Relaxed crystal structures

NaMnFe2(PO4)3 (C2/c), relaxed in r2SCAN+U:
{"group": "C2/c", "cell": {"a": 12.009, "b": 12.541, "c": 6.404, "beta": 114.04}, "sites": [["Na", "4a", 0, 0, 0], ["Mn", "4e", 0, 0.2402, 0.25], ["Fe", "8f", 0.2185, 0.3484, 0.1262], ["P", "4e", 0, 0.7848, 0.25], ["P", "8f", 0.2442, 0.391, 0.6305], ["O", "8f", 0.0469, 0.2852, 0.9674], ["O", "8f", 0.1004, 0.1403, 0.7443], ["O", "8f", 0.1203, 0.1034, 0.3151], ["O", "8f", 0.1731, 0.3356, 0.3964], ["O", "8f", 0.1913, 0.4977, 0.1246], ["O", "8f", 0.2254, 0.322, 0.8167]]}

LiMnO2 (Pmmn), relaxed in r2SCAN+U:
{"group": "Pmmn", "origin": 2, "cell": {"a": 2.81, "b": 4.575, "c": 5.731}, "sites": [["Li", "2a", 0.25, 0.25, 0.117], ["Mn", "2a", 0.25, 0.25, 0.6354], ["O", "2b", 0.25, 0.75, 0.1402], ["O", "2b", 0.25, 0.75, 0.6]]}

KMnO2 (C2/m), relaxed in r2SCAN+U:
{"group": "C2/m", "cell": {"a": 6.07, "b": 2.905, "c": 6.424, "beta": 112.27}, "sites": [["K", "2a", 0, 0, 0], ["Mn", "2d", 0, 0.5, 0.5], ["O", "4i", 0.1869, 0, 0.6808]]}

Ca3MnO4 (C2/m), relaxed in r2SCAN+U:
{"group": "C2/m", "cell": {"a": 11.002, "b": 3.334, "c": 5.77, "beta": 99.86}, "sites": [["Ca", "2a", 0, 0, 0], ["Ca", "4i", 0.2488, 0, 0.7459], ["Mn", "2d", 0, 0.5, 0.5], ["O", "4i", 0.1197, 0, 0.3807], ["O", "4i", 0.3753, 0, 0.1308]]}
